Relaxed structures from a DFT study of C at the coincidence interface of Cu(111) with two sheets of graphene

They can include metastable forms and reference structures, such as a clean host or a free molecule. Learned potentials proposed many of the starting structures, and made any amorphous part.

A periodic cell (C53Cu83), relaxed in r2SCAN+rVV10 with the first 38 atoms held:
136
Lattice="7.5521 4.3602 0 -7.5521 4.3602 0 0 0 22.0995" pbc="T T T"
C -0.976 0.972 15.995
C 1.734 1.643 15.992
C 3.09 1.979 15.993
C -0.589 2.314 15.988
C 0.766 2.649 15.987
C -2.912 2.985 15.992
C -1.557 3.321 15.987
C 3.477 3.32 15.992
C -5.236 3.655 15.992
C 4.833 3.656 15.995
C -3.881 3.991 15.993
C 1.154 3.991 15.98
C 2.509 4.326 15.987
C -6.204 4.662 15.993
C -1.17 4.662 15.98
C 0.186 4.997 15.978
C 5.22 4.997 15.995
C -3.493 5.333 15.992
C -2.138 5.668 15.987
C 2.897 5.668 15.988
C 4.252 6.003 15.995
C 0.573 6.339 15.98
C 1.929 6.674 15.987
C -1.75 7.01 15.988
C -0.395 7.345 15.987
C -0.008 8.686 15.992
Cu -1.072 1.363 19.25
Cu 5.219 3.543 19.25
Cu 3.962 5.725 19.25
Cu 1.446 1.365 19.251
Cu -4.851 3.544 19.251
Cu -2.331 3.541 19.253
Cu 0.188 3.544 19.256
Cu 2.705 3.545 19.253
Cu -3.59 5.722 19.251
Cu -1.074 5.722 19.256
Cu 1.443 5.726 19.256
Cu 0.183 7.905 19.253
Cu -2.327 2.09 1.239
Cu 0.189 2.096 1.236
Cu 2.707 2.097 1.232
Cu -6.103 4.275 1.236
Cu -3.584 4.273 1.234
Cu -1.068 4.275 1.234
Cu 1.448 4.276 1.239
Cu 3.969 4.273 1.235
Cu 6.488 4.276 1.237
Cu -2.325 6.456 1.232
Cu 0.196 6.456 1.239
Cu 2.709 6.452 1.241
Cu -1.061 1.367 3.3
Cu 1.447 1.376 3.284
Cu -4.841 3.546 3.286
Cu -2.321 3.544 3.285
Cu 5.235 3.55 3.289
Cu 0.188 3.553 3.293
Cu 2.709 3.554 3.29
Cu -3.582 5.732 3.276
Cu -1.06 5.733 3.282
Cu 1.454 5.73 3.307
Cu 3.971 5.721 3.298
Cu 0.2 7.911 3.3
Cu -3.582 2.812 5.337
Cu 1.442 2.834 5.341
Cu 3.97 2.826 5.33
Cu -4.853 5.01 5.309
Cu -2.32 5.003 5.319
Cu -1.06 7.181 5.345
Cu 0.21 0.638 5.369
Cu -1.067 2.816 5.357
Cu 0.182 5.003 5.352
Cu 2.709 5.01 5.372
Cu 5.234 4.998 5.353
Cu 1.458 7.183 5.37
Cu -3.597 4.309 7.305
Cu -2.334 2.082 7.396
Cu 0.201 2.092 7.415
Cu 2.699 2.127 7.351
Cu -1.107 4.262 7.41
Cu 1.434 4.285 7.404
Cu 3.969 4.276 7.398
Cu 6.521 4.279 7.396
Cu 0.193 6.446 7.401
Cu -2.317 6.472 7.375
Cu -6.049 4.244 7.458
Cu 2.723 6.472 7.474
C -4.66 4.319 9.003
Cu -1.1 1.409 9.426
Cu 0.119 3.527 9.437
Cu 2.663 3.547 9.432
Cu -2.662 3.554 9.397
Cu 5.253 3.568 9.427
Cu 3.943 5.645 9.445
Cu -1.093 5.719 9.424
Cu 1.403 5.682 9.437
Cu -3.564 5.844 9.437
Cu 0.18 7.889 9.438
Cu 1.479 1.316 9.455
C 0.249 1.256 12.672
C 1.604 1.592 12.669
C -2.075 1.927 12.674
C -0.719 2.263 12.673
C -4.399 2.599 12.655
C -3.043 2.934 12.658
C 1.992 2.934 12.676
C 3.346 3.27 12.685
C -5.366 3.605 12.653
C -0.332 3.605 12.665
C 1.023 3.94 12.671
C 6.058 3.94 12.685
C -2.656 4.276 12.662
C -1.3 4.611 12.666
C 3.734 4.611 12.682
C -4.979 4.946 12.665
C 5.09 4.946 12.686
C -3.625 5.282 12.67
C 1.41 5.282 12.664
C 2.766 5.618 12.665
C -0.914 5.953 12.67
C 0.442 6.288 12.661
C -3.238 6.623 12.683
C -1.882 6.959 12.683
C 0.83 7.63 12.655
C -0.139 8.636 12.671
Cu 0.187 0.639 21.286
Cu -3.591 2.816 21.288
Cu -1.074 2.817 21.289
Cu 1.444 2.819 21.287
Cu 3.963 2.817 21.284
Cu -4.848 4.997 21.288
Cu -2.332 4.997 21.286
Cu 0.186 4.998 21.289
Cu 2.704 4.997 21.289
Cu 5.222 4.997 21.284
Cu -1.071 7.178 21.289
Cu 1.446 7.178 21.288

A periodic cell (C53Cu84), relaxed in r2SCAN+rVV10 with the first 38 atoms held:
137
Lattice="7.5521 4.3602 0 -7.5521 4.3602 0 0 0 22.0995" pbc="T T T"
C -0.976 0.972 15.995
C 1.734 1.643 15.992
C 3.09 1.979 15.993
C -0.589 2.314 15.988
C 0.766 2.649 15.987
C -2.912 2.985 15.992
C -1.557 3.321 15.987
C 3.477 3.32 15.992
C -5.236 3.655 15.992
C 4.833 3.656 15.995
C -3.881 3.991 15.993
C 1.154 3.991 15.98
C 2.509 4.326 15.987
C -6.204 4.662 15.993
C -1.17 4.662 15.98
C 0.186 4.997 15.978
C 5.22 4.997 15.995
C -3.493 5.333 15.992
C -2.138 5.668 15.987
C 2.897 5.668 15.988
C 4.252 6.003 15.995
C 0.573 6.339 15.98
C 1.929 6.674 15.987
C -1.75 7.01 15.988
C -0.395 7.345 15.987
C -0.008 8.686 15.992
Cu -1.072 1.363 19.25
Cu 5.219 3.543 19.25
Cu 3.962 5.725 19.25
Cu 1.446 1.365 19.251
Cu -4.851 3.544 19.251
Cu -2.331 3.541 19.253
Cu 0.188 3.544 19.256
Cu 2.705 3.545 19.253
Cu -3.59 5.722 19.251
Cu -1.074 5.722 19.256
Cu 1.443 5.726 19.256
Cu 0.183 7.905 19.253
Cu -2.33 2.092 1.228
Cu 0.189 2.094 1.228
Cu 2.709 2.095 1.224
Cu -6.105 4.273 1.223
Cu -3.584 4.272 1.224
Cu -1.069 4.276 1.23
Cu 1.447 4.271 1.23
Cu 3.969 4.272 1.228
Cu 6.484 4.277 1.228
Cu -2.324 6.455 1.228
Cu 0.194 6.452 1.229
Cu 2.707 6.452 1.228
Cu -1.068 1.371 3.282
Cu 1.45 1.37 3.27
Cu -4.842 3.546 3.27
Cu -2.324 3.547 3.277
Cu 0.19 3.55 3.283
Cu 2.711 3.549 3.277
Cu 5.232 3.549 3.281
Cu -3.581 5.729 3.269
Cu -1.063 5.731 3.283
Cu 1.453 5.725 3.283
Cu 3.968 5.724 3.282
Cu 0.193 7.909 3.278
Cu 0.189 0.642 5.327
Cu -3.586 2.819 5.327
Cu -1.071 2.823 5.339
Cu 1.449 2.821 5.328
Cu 3.97 2.82 5.327
Cu -4.843 5.001 5.299
Cu -2.325 5.003 5.328
Cu 0.192 5 5.332
Cu 2.709 4.997 5.339
Cu 5.226 5.001 5.33
Cu -1.066 7.181 5.339
Cu 1.449 7.178 5.328
Cu -2.339 2.094 7.375
Cu 0.169 2.111 7.386
Cu 2.709 2.113 7.369
Cu -6.113 4.268 7.368
Cu -3.569 4.263 7.369
Cu -1.073 4.288 7.378
Cu 1.444 4.263 7.378
Cu 3.977 4.262 7.375
Cu 6.496 4.287 7.376
Cu 2.71 6.426 7.387
Cu -2.299 6.469 7.388
Cu 0.208 6.457 7.379
C -4.84 5.003 8.701
Cu -1.115 1.394 9.425
Cu -2.316 3.544 9.435
Cu 0.148 3.584 9.431
Cu 2.713 3.557 9.435
Cu 5.278 3.579 9.425
Cu 1.449 5.673 9.431
Cu 3.976 5.671 9.426
Cu -1.013 5.755 9.43
Cu 0.189 7.907 9.436
Cu 1.286 1.47 9.576
Cu -4.841 3.354 9.576
Cu -3.413 5.824 9.579
C 0 0.007 12.718
C 0.387 1.349 12.715
C 1.743 1.684 12.71
C -1.935 2.02 12.72
C -0.58 2.355 12.719
C -4.259 2.691 12.713
C -2.903 3.026 12.716
C 2.131 3.027 12.712
C 3.486 3.362 12.716
C -5.228 3.697 12.71
C -0.193 3.697 12.714
C 1.162 4.033 12.713
C 6.196 4.032 12.721
C -2.516 4.367 12.711
C -1.161 4.703 12.713
C 3.873 4.704 12.72
C -4.841 5.038 12.714
C 5.229 5.039 12.721
C -3.486 5.374 12.709
C 1.55 5.374 12.715
C 2.905 5.71 12.719
C -0.775 6.045 12.715
C 0.581 6.38 12.714
C -3.098 6.716 12.714
C -1.743 7.051 12.72
C 0.968 7.721 12.712
Cu 0.186 0.639 21.28
Cu -3.592 2.816 21.281
Cu -1.075 2.818 21.286
Cu 1.444 2.817 21.283
Cu 3.964 2.816 21.281
Cu -4.849 4.997 21.283
Cu -2.332 4.998 21.282
Cu 0.186 4.997 21.284
Cu 2.704 4.995 21.286
Cu 5.221 4.997 21.279
Cu -1.071 7.179 21.286
Cu 1.445 7.178 21.282

A periodic cell (C52Cu84), relaxed in r2SCAN+rVV10 with the first 38 atoms held:
136
Lattice="7.5521 4.3602 0 -7.5521 4.3602 0 0 0 22.0995" pbc="T T T"
C -0.976 0.972 15.995
C 1.734 1.643 15.992
C 3.09 1.979 15.993
C -0.589 2.314 15.988
C 0.766 2.649 15.987
C -2.912 2.985 15.992
C -1.557 3.321 15.987
C 3.477 3.32 15.992
C -5.236 3.655 15.992
C 4.833 3.656 15.995
C -3.881 3.991 15.993
C 1.154 3.991 15.98
C 2.509 4.326 15.987
C -6.204 4.662 15.993
C -1.17 4.662 15.98
C 0.186 4.997 15.978
C 5.22 4.997 15.995
C -3.493 5.333 15.992
C -2.138 5.668 15.987
C 2.897 5.668 15.988
C 4.252 6.003 15.995
C 0.573 6.339 15.98
C 1.929 6.674 15.987
C -1.75 7.01 15.988
C -0.395 7.345 15.987
C -0.008 8.686 15.992
Cu -1.072 1.363 19.25
Cu 5.219 3.543 19.25
Cu 3.962 5.725 19.25
Cu 1.446 1.365 19.251
Cu -4.851 3.544 19.251
Cu -2.331 3.541 19.253
Cu 0.188 3.544 19.256
Cu 2.705 3.545 19.253
Cu -3.59 5.722 19.251
Cu -1.074 5.722 19.256
Cu 1.443 5.726 19.256
Cu 0.183 7.905 19.253
Cu -2.327 2.093 1.232
Cu 0.191 2.094 1.233
Cu 2.708 2.093 1.233
Cu -6.103 4.274 1.233
Cu -3.586 4.273 1.233
Cu -1.068 4.273 1.234
Cu 1.45 4.273 1.234
Cu 3.967 4.273 1.232
Cu 6.484 4.274 1.232
Cu -2.327 6.453 1.233
Cu 0.19 6.454 1.234
Cu 2.708 6.454 1.233
Cu -1.069 1.366 3.286
Cu 1.448 1.366 3.287
Cu -4.846 3.546 3.287
Cu -2.328 3.546 3.287
Cu 0.19 3.546 3.287
Cu 2.707 3.546 3.287
Cu 5.224 3.546 3.286
Cu -3.586 5.726 3.287
Cu -1.069 5.726 3.287
Cu 1.448 5.726 3.287
Cu 3.965 5.726 3.286
Cu 0.189 7.907 3.287
Cu 0.189 0.639 5.34
Cu -3.588 2.819 5.34
Cu -1.07 2.819 5.34
Cu 1.448 2.819 5.34
Cu 3.965 2.818 5.34
Cu -4.846 4.999 5.34
Cu -2.329 4.998 5.34
Cu 0.189 4.999 5.341
Cu 2.706 4.999 5.34
Cu 5.223 4.999 5.339
Cu -1.07 7.179 5.34
Cu 1.447 7.179 5.34
Cu -2.324 2.096 7.385
Cu 0.195 2.096 7.387
Cu 2.712 2.095 7.388
Cu -6.1 4.276 7.387
Cu -3.583 4.275 7.388
Cu -1.065 4.275 7.388
Cu 1.453 4.275 7.389
Cu 3.97 4.275 7.385
Cu 6.488 4.276 7.385
Cu -2.323 6.454 7.387
Cu 0.194 6.455 7.388
Cu 2.71 6.456 7.387
Cu -1.066 1.37 9.416
Cu 1.453 1.37 9.422
Cu -4.843 3.548 9.422
Cu -2.326 3.548 9.42
Cu 0.193 3.549 9.422
Cu 2.712 3.547 9.42
Cu 5.23 3.548 9.416
Cu -3.581 5.727 9.422
Cu -1.064 5.729 9.422
Cu 1.452 5.728 9.422
Cu 3.968 5.727 9.416
Cu 0.194 7.911 9.42
C 0.403 1.329 12.688
C 1.758 1.665 12.682
C -1.92 2 12.695
C -0.565 2.335 12.69
C -4.244 2.671 12.687
C -2.888 3.007 12.689
C 2.146 3.006 12.683
C 3.501 3.342 12.689
C -5.212 3.677 12.682
C -0.178 3.677 12.682
C 1.178 4.013 12.682
C 6.212 4.012 12.695
C -2.501 4.348 12.683
C -1.146 4.683 12.682
C 3.889 4.684 12.695
C -4.825 5.019 12.681
C 5.244 5.019 12.699
C -3.47 5.355 12.682
C 1.565 5.354 12.682
C 2.921 5.69 12.689
C -0.759 6.025 12.682
C 0.597 6.36 12.682
C -3.083 6.696 12.688
C -1.727 7.031 12.69
C 0.984 7.702 12.684
C 0.016 8.708 12.69
Cu 0.186 0.638 21.285
Cu -3.592 2.817 21.285
Cu -1.073 2.816 21.286
Cu 1.445 2.817 21.287
Cu 3.962 2.816 21.285
Cu -4.849 4.997 21.285
Cu -2.333 4.996 21.286
Cu 0.185 4.997 21.289
Cu 2.703 4.997 21.286
Cu 5.22 4.997 21.283
Cu -1.074 7.178 21.286
Cu 1.443 7.178 21.287

A slab (C53Cu84), relaxed in r2SCAN+rVV10 with the first 38 atoms held:
137
Lattice="7.5521 4.3602 0 -7.5521 4.3602 0 0 0 31.86" pbc="T T F"
C -0.976 0.972 9.832
C 1.734 1.643 9.83
C 3.09 1.979 9.83
C -0.589 2.314 9.825
C 0.766 2.649 9.824
C -2.912 2.985 9.829
C -1.557 3.321 9.824
C 3.477 3.32 9.829
C -5.236 3.655 9.83
C 4.833 3.656 9.832
C -3.881 3.991 9.83
C 1.154 3.991 9.818
C 2.509 4.326 9.824
C -6.204 4.662 9.83
C -1.17 4.662 9.818
C 0.186 4.997 9.815
C 5.22 4.997 9.832
C -3.493 5.333 9.83
C -2.138 5.668 9.824
C 2.897 5.668 9.825
C 4.252 6.003 9.832
C 0.573 6.339 9.818
C 1.929 6.674 9.824
C -1.75 7.01 9.825
C -0.395 7.345 9.824
C -0.008 8.686 9.829
Cu -1.072 1.363 13.087
Cu 1.446 1.365 13.088
Cu -4.851 3.544 13.088
Cu -2.331 3.541 13.09
Cu 0.188 3.544 13.093
Cu 2.705 3.545 13.09
Cu 5.219 3.543 13.087
Cu -3.59 5.722 13.088
Cu -1.074 5.722 13.093
Cu 1.443 5.726 13.093
Cu 3.962 5.725 13.087
Cu 0.183 7.905 13.09
C -0.049 0.071 6.467
C 0.338 1.412 6.466
C 1.693 1.748 6.466
C -1.986 2.083 6.467
C -0.63 2.419 6.466
C -4.31 2.754 6.467
C -2.954 3.09 6.467
C 2.081 3.089 6.466
C 3.436 3.425 6.467
C -5.278 3.76 6.467
C -0.243 3.76 6.465
C 1.112 4.096 6.465
C 6.147 4.096 6.467
C -2.567 4.431 6.466
C -1.211 4.767 6.465
C 3.824 4.766 6.467
C -4.89 5.102 6.467
C 5.179 5.102 6.467
C -3.535 5.437 6.466
C 1.5 5.437 6.465
C 2.855 5.773 6.466
C -0.824 6.108 6.465
C 0.532 6.443 6.465
C -3.148 6.779 6.466
C -1.792 7.114 6.466
C 0.919 7.785 6.466
Cu 0.186 0.639 15.124
Cu -3.592 2.816 15.125
Cu -1.076 2.818 15.13
Cu 1.444 2.817 15.127
Cu 3.964 2.816 15.124
Cu -4.849 4.997 15.126
Cu -2.332 4.998 15.126
Cu 0.185 4.997 15.128
Cu 2.703 4.995 15.13
Cu 5.22 4.997 15.123
Cu -1.071 7.179 15.13
Cu 1.445 7.178 15.126
Cu -2.331 2.091 17.178
Cu 0.188 2.094 17.178
Cu 2.708 2.095 17.173
Cu -6.105 4.273 17.173
Cu -3.585 4.273 17.173
Cu -1.069 4.276 17.18
Cu 1.446 4.271 17.18
Cu 3.969 4.271 17.178
Cu 6.484 4.277 17.178
Cu -2.325 6.455 17.178
Cu 0.193 6.452 17.179
Cu 2.706 6.452 17.178
Cu -1.068 1.371 19.238
Cu 1.45 1.37 19.226
Cu -4.842 3.546 19.226
Cu -2.325 3.548 19.234
Cu 0.189 3.55 19.239
Cu 2.71 3.549 19.234
Cu 5.232 3.55 19.238
Cu -3.581 5.73 19.226
Cu -1.063 5.732 19.238
Cu 1.453 5.725 19.239
Cu 3.968 5.725 19.239
Cu 0.193 7.909 19.234
Cu 0.188 0.642 21.291
Cu -3.586 2.819 21.29
Cu -1.071 2.823 21.302
Cu 1.447 2.821 21.29
Cu 3.97 2.821 21.291
Cu -4.844 5.001 21.262
Cu -2.325 5.004 21.291
Cu 0.191 5 21.293
Cu 2.708 4.997 21.302
Cu 5.225 5.002 21.293
Cu -1.067 7.182 21.302
Cu 1.449 7.178 21.291
Cu -2.338 2.093 23.347
Cu 2.707 2.116 23.338
Cu -6.116 4.267 23.336
Cu -3.567 4.262 23.338
Cu -1.072 4.287 23.347
Cu 1.443 4.265 23.347
Cu 3.976 4.265 23.347
Cu 6.493 4.286 23.348
Cu 0.205 6.456 23.348
Cu 0.169 2.109 23.359
Cu 2.71 6.428 23.359
Cu -2.302 6.469 23.36
C -4.842 5.003 24.664
Cu -1.11 1.39 25.409
Cu -2.311 3.542 25.412
Cu 0.153 3.58 25.409
Cu 2.711 3.564 25.412
Cu 5.27 3.577 25.407
Cu 1.448 5.681 25.409
Cu 3.976 5.679 25.409
Cu -1.02 5.752 25.407
Cu 0.183 7.903 25.413
Cu 1.294 1.463 25.565
Cu -4.839 3.366 25.565
Cu -3.425 5.82 25.566

A slab (C53Cu84), relaxed in r2SCAN+rVV10 with the first 38 atoms held:
137
Lattice="7.5521 4.3602 0 -7.5521 4.3602 0 0 0 31.86" pbc="T T F"
C -0.976 0.972 9.832
C 1.734 1.643 9.83
C 3.09 1.979 9.83
C -0.589 2.314 9.825
C 0.766 2.649 9.824
C -2.912 2.985 9.829
C -1.557 3.321 9.824
C 3.477 3.32 9.829
C -5.236 3.655 9.83
C 4.833 3.656 9.832
C -3.881 3.991 9.83
C 1.154 3.991 9.818
C 2.509 4.326 9.824
C -6.204 4.662 9.83
C -1.17 4.662 9.818
C 0.186 4.997 9.815
C 5.22 4.997 9.832
C -3.493 5.333 9.83
C -2.138 5.668 9.824
C 2.897 5.668 9.825
C 4.252 6.003 9.832
C 0.573 6.339 9.818
C 1.929 6.674 9.824
C -1.75 7.01 9.825
C -0.395 7.345 9.824
C -0.008 8.686 9.829
Cu -1.072 1.363 13.087
Cu 1.446 1.365 13.088
Cu -4.851 3.544 13.088
Cu -2.331 3.541 13.09
Cu 0.188 3.544 13.093
Cu 2.705 3.545 13.09
Cu 5.219 3.543 13.087
Cu -3.59 5.722 13.088
Cu -1.074 5.722 13.093
Cu 1.443 5.726 13.093
Cu 3.962 5.725 13.087
Cu 0.183 7.905 13.09
C 0.346 1.343 6.467
C 1.701 1.679 6.467
C -1.978 2.014 6.468
C -0.623 2.349 6.467
C -4.302 2.685 6.467
C -2.946 3.02 6.468
C 2.088 3.02 6.467
C 3.444 3.356 6.467
C -5.27 3.691 6.467
C -0.235 3.691 6.466
C 1.12 4.026 6.466
C 6.155 4.026 6.468
C -2.559 4.362 6.467
C 7.511 4.362 6.467
C -1.204 4.697 6.466
C 3.831 4.697 6.468
C -4.883 5.033 6.468
C 5.187 5.033 6.468
C -3.527 5.368 6.467
C 1.507 5.368 6.466
C 2.863 5.703 6.467
C -0.816 6.039 6.466
C 0.539 6.374 6.466
C -3.14 6.71 6.467
C -1.784 7.045 6.467
C 0.927 7.716 6.467
Cu 0.186 0.639 15.127
Cu -3.592 2.815 15.126
Cu -1.074 2.815 15.127
Cu 1.444 2.816 15.128
Cu 3.961 2.817 15.125
Cu -4.848 4.997 15.125
Cu -2.332 4.995 15.127
Cu 0.184 4.995 15.13
Cu 2.702 4.996 15.125
Cu 5.219 4.998 15.126
Cu -1.074 7.18 15.125
Cu 1.444 7.178 15.127
Cu -2.327 2.093 17.182
Cu 0.189 2.094 17.183
Cu 2.707 2.091 17.176
Cu -6.102 4.273 17.174
Cu -3.585 4.269 17.178
Cu -1.07 4.27 17.181
Cu 1.447 4.271 17.18
Cu 3.964 4.273 17.174
Cu 6.483 4.277 17.177
Cu 2.707 6.45 17.177
Cu -2.327 6.454 17.172
Cu 0.188 6.455 17.172
Cu -1.068 1.373 19.248
Cu 1.449 1.365 19.236
Cu -4.843 3.544 19.232
Cu -2.324 3.547 19.246
Cu 0.188 3.546 19.246
Cu 2.707 3.543 19.231
Cu 5.226 3.552 19.227
Cu -3.581 5.727 19.226
Cu -1.068 5.731 19.228
Cu 1.444 5.727 19.227
Cu 3.968 5.725 19.236
Cu 0.19 7.913 19.229
Cu 0.184 0.64 21.308
Cu -3.579 2.809 21.298
Cu -1.069 2.824 21.331
Cu 1.439 2.809 21.299
Cu 3.967 2.819 21.277
Cu -4.835 4.997 21.276
Cu -2.319 5.004 21.292
Cu 0.178 5.006 21.291
Cu 2.695 4.999 21.273
Cu 5.229 5.001 21.306
Cu -1.071 7.185 21.282
Cu 1.444 7.181 21.278
Cu 2.715 2.092 23.326
Cu -6.058 4.279 23.311
Cu -3.543 4.265 23.315
Cu 1.411 4.266 23.313
Cu 3.926 4.279 23.31
Cu -2.33 6.463 23.337
Cu 0.196 6.463 23.337
Cu 2.705 6.451 23.326
Cu -2.301 2.067 23.393
Cu 0.169 2.066 23.394
Cu 6.485 4.238 23.375
Cu -1.066 4.317 23.396
Cu 2.536 3.519 25.349
Cu 1.48 1.368 25.378
Cu -4.668 3.52 25.351
Cu -2.256 3.525 25.397
Cu 0.124 3.526 25.396
Cu 4.84 3.518 25.421
Cu -3.599 5.666 25.36
Cu 1.469 5.668 25.357
Cu 3.942 5.727 25.377
Cu 0.579 7.882 25.422
Cu -1.066 5.97 25.511
Cu -1.063 1.13 25.559
C -1.067 7.913 26.111

A slab (C53Cu84), relaxed in r2SCAN+rVV10 with the first 38 atoms held:
137
Lattice="7.5521 4.3602 0 -7.5521 4.3602 0 0 0 31.86" pbc="T T F"
C -0.976 0.972 9.832
C 1.734 1.643 9.83
C 3.09 1.979 9.83
C -0.589 2.314 9.825
C 0.766 2.649 9.824
C -2.912 2.985 9.829
C -1.557 3.321 9.824
C 3.477 3.32 9.829
C -5.236 3.655 9.83
C 4.833 3.656 9.832
C -3.881 3.991 9.83
C 1.154 3.991 9.818
C 2.509 4.326 9.824
C -6.204 4.662 9.83
C -1.17 4.662 9.818
C 0.186 4.997 9.815
C 5.22 4.997 9.832
C -3.493 5.333 9.83
C -2.138 5.668 9.824
C 2.897 5.668 9.825
C 4.252 6.003 9.832
C 0.573 6.339 9.818
C 1.929 6.674 9.824
C -1.75 7.01 9.825
C -0.395 7.345 9.824
C -0.008 8.686 9.829
Cu -1.072 1.363 13.087
Cu 1.446 1.365 13.088
Cu -4.851 3.544 13.088
Cu -2.331 3.541 13.09
Cu 0.188 3.544 13.093
Cu 2.705 3.545 13.09
Cu 5.219 3.543 13.087
Cu -3.59 5.722 13.088
Cu -1.074 5.722 13.093
Cu 1.443 5.726 13.093
Cu 3.962 5.725 13.087
Cu 0.183 7.905 13.09
C 0.292 1.358 6.465
C 1.648 1.693 6.465
C -2.031 2.029 6.466
C -0.676 2.364 6.465
C -4.355 2.7 6.466
C -3 3.035 6.466
C 2.035 3.035 6.465
C 3.391 3.37 6.465
C -5.323 3.706 6.465
C -0.289 3.706 6.464
C 1.067 4.041 6.464
C 6.102 4.041 6.466
C -2.612 4.377 6.465
C 7.457 4.377 6.466
C -1.257 4.712 6.464
C 3.778 4.712 6.466
C -4.936 5.047 6.466
C 5.133 5.047 6.466
C -3.581 5.383 6.465
C 1.454 5.383 6.464
C 2.81 5.718 6.465
C -0.87 6.054 6.464
C 0.486 6.389 6.464
C -3.193 6.724 6.465
C -1.838 7.06 6.465
C 0.873 7.73 6.465
Cu 0.186 0.639 15.127
Cu -3.591 2.817 15.127
Cu -1.073 2.816 15.124
Cu 1.445 2.817 15.129
Cu 3.961 2.817 15.126
Cu -4.848 4.998 15.123
Cu -2.333 4.995 15.128
Cu 0.186 4.996 15.13
Cu 2.702 4.998 15.124
Cu 5.219 4.998 15.125
Cu -1.073 7.178 15.124
Cu 1.445 7.178 15.128
Cu -2.325 2.095 17.179
Cu 0.189 2.096 17.179
Cu 2.707 2.092 17.179
Cu -6.102 4.275 17.174
Cu -3.588 4.273 17.179
Cu -1.069 4.272 17.176
Cu 1.452 4.275 17.18
Cu 3.965 4.274 17.174
Cu 6.484 4.273 17.173
Cu -2.327 6.454 17.174
Cu 0.189 6.454 17.174
Cu 2.709 6.451 17.179
Cu -1.067 1.366 19.233
Cu 1.448 1.365 19.236
Cu -4.847 3.547 19.236
Cu 2.712 3.545 19.236
Cu 5.226 3.548 19.229
Cu -2.327 3.551 19.236
Cu 0.192 3.55 19.236
Cu -3.584 5.728 19.234
Cu -1.067 5.727 19.229
Cu 1.449 5.728 19.234
Cu 3.97 5.727 19.235
Cu 0.191 7.908 19.23
Cu 0.186 0.634 21.295
Cu -3.587 2.821 21.29
Cu -1.069 2.82 21.286
Cu 1.449 2.819 21.291
Cu 3.971 2.819 21.295
Cu -4.846 4.999 21.288
Cu -2.325 5.005 21.295
Cu 0.188 5.005 21.294
Cu 2.708 5 21.286
Cu 5.228 4.996 21.294
Cu -1.07 7.18 21.284
Cu 1.442 7.18 21.295
Cu -2.324 2.084 23.334
Cu 0.192 2.084 23.335
Cu 2.72 2.1 23.335
Cu -6.097 4.277 23.341
Cu -3.574 4.281 23.335
Cu -1.066 4.272 23.343
Cu 1.442 4.281 23.334
Cu 3.966 4.276 23.343
Cu 2.7 6.46 23.335
Cu 6.485 4.262 23.358
Cu -2.314 6.461 23.36
Cu 0.181 6.461 23.358
Cu -1.065 1.366 25.388
Cu 1.485 1.39 25.366
Cu -2.325 3.512 25.364
Cu 0.193 3.513 25.365
Cu -4.807 3.566 25.366
Cu 2.678 3.566 25.364
Cu -3.581 5.73 25.389
Cu 1.45 5.73 25.388
Cu 3.939 5.746 25.365
Cu 5.139 3.598 25.458
Cu -1.067 5.628 25.458
Cu 0.289 7.964 25.451
C -1.055 7.188 26.409
